Relaxed structures: F-43m InP(100) on I41/amd Mg2NF(001)

2 cells of InP(100) on 2 of Mg2NF(001), with [001] along [110]; the film is strained by −0.1% and −0.1% in the plane and +0.2% along its normal. The learned potential PET-MAD placed the film on the substrate, for up to three pairs of terminations. DFT then relaxed up to 6 Å on each side of the interface, with the rest of the substrate held and the rest of the film rigid, and the same atoms of each slab alone.

The interface (16 F, 16 In, 32 Mg, 16 N and 16 P atoms), relaxed in r2SCAN+rVV10:
96
Lattice="4.1561 4.1561 0 -4.1561 4.1561 0 0 0 56" pbc="T T F"
Mg 2.074 2.078 7.088
Mg 2.074 6.234 7.088
F -0.002 2.078 7.15
F -0.002 6.234 7.15
N -2.082 4.156 7.419
N 2.074 4.156 7.419
Mg -0.003 4.154 7.676
Mg 4.153 4.154 7.676
Mg -2.08 4.155 9.515
Mg 2.076 4.155 9.515
F 2.077 2.076 9.948
N -0.002 4.156 9.892
N 4.155 4.156 9.892
F 2.077 6.233 9.948
Mg -0.002 2.077 10.28
Mg -0.002 6.234 10.28
Mg 0 0 12.023
Mg 0 4.156 12.023
N 0 2.078 12.391
F -2.078 4.156 12.391
F 2.078 4.156 12.391
N 0 6.234 12.391
Mg -2.078 2.078 12.76
Mg 2.078 2.078 12.76
Mg 0 2.078 14.519
Mg 0 6.234 14.519
F 0 0 14.888
N -2.078 2.078 14.888
N 2.078 2.078 14.888
F 0 4.156 14.888
Mg -2.078 4.156 15.257
Mg 2.078 4.156 15.257
Mg -2.078 2.078 17.016
Mg 2.078 2.078 17.016
F 0 2.078 17.385
N -2.078 4.156 17.385
N 2.078 4.156 17.385
F 0 6.234 17.385
Mg 0 0 17.753
Mg 0 4.156 17.753
Mg -2.078 4.156 19.513
Mg 2.078 4.156 19.513
N 0 0 19.881
F -2.078 2.078 19.881
F 2.078 2.078 19.881
N 0 4.156 19.881
Mg 0 2.078 20.25
Mg 0 6.234 20.25
Mg 0 0 22.008
Mg 0 4.157 22.008
F -2.078 4.156 22.313
F 2.078 4.158 22.311
N -0.031 2.079 22.382
N 0.032 6.235 22.382
Mg -2.078 2.078 22.728
Mg 2.078 2.079 22.698
Mg 0.029 2.08 24.517
Mg -0.028 6.236 24.517
N 2.079 2.08 24.736
F 0.001 0.002 24.918
F 0 4.158 24.918
N -2.078 2.08 25.021
Mg 2.079 4.006 25.334
Mg -2.078 4.31 25.332
In -2.079 2.081 27.25
P 2.076 3.89 27.98
P -2.08 4.429 27.979
In -0.001 0.004 29.483
In -0.002 4.16 29.483
P -0.011 2.082 30.963
P 0.007 6.238 30.963
In -2.08 2.082 32.435
In 2.076 2.082 32.435
P -2.08 4.16 33.909
P 2.076 4.16 33.909
In -0.002 0.004 35.383
In -0.002 4.16 35.383
P -0.002 2.082 36.857
P -0.002 6.238 36.857
In -2.08 2.082 38.331
In 2.076 2.082 38.331
P -2.08 4.16 39.806
P 2.076 4.16 39.806
In -0.002 0.004 41.28
In -0.002 4.16 41.28
P -0.002 2.082 42.754
P -0.002 6.238 42.754
In -2.08 2.082 44.228
In 2.076 2.082 44.228
P -2.079 4.166 45.692
P 2.079 4.154 45.691
In -0.001 0.01 47.178
In 0.002 4.161 47.179
P -0.304 2.087 48.735
P 0.307 6.243 48.733
In -2.075 6.232 48.954

The strained slab of F-43m InP(100) alone (16 In and 16 P atoms), relaxed in r2SCAN+rVV10:
32
Lattice="4.1561 4.1561 0 -4.1561 4.1561 0 0 0 34.56" pbc="T T F"
In -2.081 2.086 6.599
P 2.075 3.867 6.856
P -2.081 4.46 6.856
In -0.003 0.007 8.421
In -0.003 4.163 8.421
P -0.007 2.085 9.91
P 0.001 6.241 9.91
In -2.081 2.085 11.382
In 2.075 2.085 11.382
P -2.081 4.163 12.856
P 2.075 4.163 12.856
In -0.003 0.007 14.33
In -0.003 4.163 14.33
P -0.003 2.085 15.804
P -0.003 6.242 15.804
In -2.081 2.085 17.278
In 2.075 2.085 17.278
P -2.081 4.163 18.752
P 2.075 4.163 18.752
In -0.003 0.007 20.226
In -0.003 4.163 20.226
P -0.003 2.085 21.7
P -0.003 6.242 21.7
In -2.081 2.085 23.174
In 2.075 2.085 23.174
P -2.08 4.169 24.639
P 2.078 4.157 24.637
In -0.002 0.013 26.125
In 0.001 4.164 26.126
P -0.305 2.09 27.682
P 0.306 6.246 27.679
In 2.08 2.079 27.901

The interface (16 F, 16 In, 32 Mg, 16 N and 16 P atoms), relaxed in r2SCAN+rVV10:
96
Lattice="4.1561 4.1561 0 -4.1561 4.1561 0 0 0 57.6" pbc="T T F"
Mg 2.074 2.078 7.102
Mg 2.074 6.234 7.102
F -0.002 2.078 7.164
F -0.002 6.234 7.164
N -2.082 4.156 7.432
N 2.074 4.156 7.432
Mg -0.003 4.154 7.69
Mg 4.153 4.154 7.69
Mg -2.08 4.155 9.529
Mg 2.076 4.155 9.529
N -0.002 4.156 9.905
N 4.155 4.156 9.905
F 2.077 2.076 9.962
F 2.077 6.233 9.962
Mg -0.002 2.077 10.294
Mg -0.002 6.234 10.294
Mg 0 0 12.036
Mg 0 4.156 12.036
N 0 2.078 12.405
F -2.078 4.156 12.405
F 2.078 4.156 12.405
N 0 6.234 12.405
Mg -2.078 2.078 12.774
Mg 2.078 2.078 12.774
Mg 0 2.078 14.533
Mg 0 6.234 14.533
F 0 0 14.902
N -2.078 2.078 14.902
N 2.078 2.078 14.902
F 0 4.156 14.902
Mg -2.078 4.156 15.27
Mg 2.078 4.156 15.27
Mg -2.078 2.078 17.03
Mg 2.078 2.078 17.03
F 0 2.078 17.398
N -2.078 4.156 17.398
N 2.078 4.156 17.398
F 0 6.234 17.398
Mg 0 0 17.767
Mg 0 4.156 17.767
Mg -2.078 4.156 19.526
Mg 2.078 4.156 19.526
N 0 0 19.895
F -2.078 2.078 19.895
F 2.078 2.078 19.895
N 0 4.156 19.895
Mg 0 2.078 20.264
Mg 0 6.234 20.264
Mg 0.001 0 22.023
Mg 0 4.156 22.023
F -2.078 4.156 22.304
F 2.079 4.157 22.304
N 0.021 2.078 22.406
N -0.02 6.234 22.406
Mg -2.078 2.078 22.736
Mg 2.079 2.078 22.741
Mg -0.029 2.078 24.545
Mg 0.031 6.234 24.545
N -2.077 2.078 24.816
N 2.079 2.08 24.889
F -4.154 4.157 24.994
F 0 4.156 24.994
Mg -2.077 4.015 25.467
Mg 2.079 4.296 25.463
P -2.076 6.233 26.721
In -0.408 2.086 28.101
In 0.415 6.242 28.101
P 0.005 0.008 29.564
P 0.005 4.164 29.564
In 2.083 4.136 31.039
In -2.073 4.192 31.039
P -2.073 2.086 32.522
P 2.083 2.086 32.522
In 0.005 2.086 33.997
In 0.005 6.242 33.997
P 0.005 0.008 35.471
P 0.005 4.164 35.471
In -2.073 4.164 36.945
In 2.083 4.164 36.945
P -2.073 2.086 38.419
P 2.083 2.086 38.419
In 0.005 2.086 39.893
In 0.005 6.242 39.893
P 0.005 0.008 41.367
P 0.005 4.164 41.367
In -2.073 4.164 42.841
In 2.083 4.164 42.841
P -2.073 2.086 44.315
P 2.083 2.086 44.315
In 0.028 2.09 45.785
In -0.019 6.248 45.787
P 0.002 0.012 47.282
P 0.002 4.168 47.281
In -2.075 3.7 48.69
In 2.081 4.644 48.693
P -2.089 2.098 50.517

The strained slab of F-43m InP(100) alone (16 In and 16 P atoms), relaxed in r2SCAN+rVV10:
32
Lattice="4.1561 4.1561 0 -4.1561 4.1561 0 0 0 38.4" pbc="T T F"
P -2.066 6.014 7.105
In 0.491 2.13 8.907
In -0.467 6.285 8.908
P -0.004 0.04 10.334
P 0.03 4.196 10.335
In -2.065 4.148 11.815
In 2.092 4.18 11.839
P -2.063 2.087 13.302
P -2.063 6.243 13.302
In 0.015 2.087 14.776
In 0.015 6.243 14.776
P -4.141 4.165 16.25
P 0.015 4.165 16.25
In -2.063 4.165 17.724
In 2.093 4.165 17.724
P -2.063 2.087 19.198
P -2.063 6.243 19.198
In 0.015 2.087 20.672
In 0.015 6.243 20.672
P -4.141 4.165 22.147
P 0.015 4.165 22.147
In -2.063 4.165 23.621
In 2.093 4.165 23.621
P -2.063 2.087 25.095
P -2.063 6.243 25.095
In 0.037 2.091 26.565
In -0.009 6.249 26.567
P 0.012 0.013 28.062
P 0.012 4.169 28.061
In -2.065 3.701 29.47
In 2.09 4.645 29.473
P -2.079 2.099 31.297
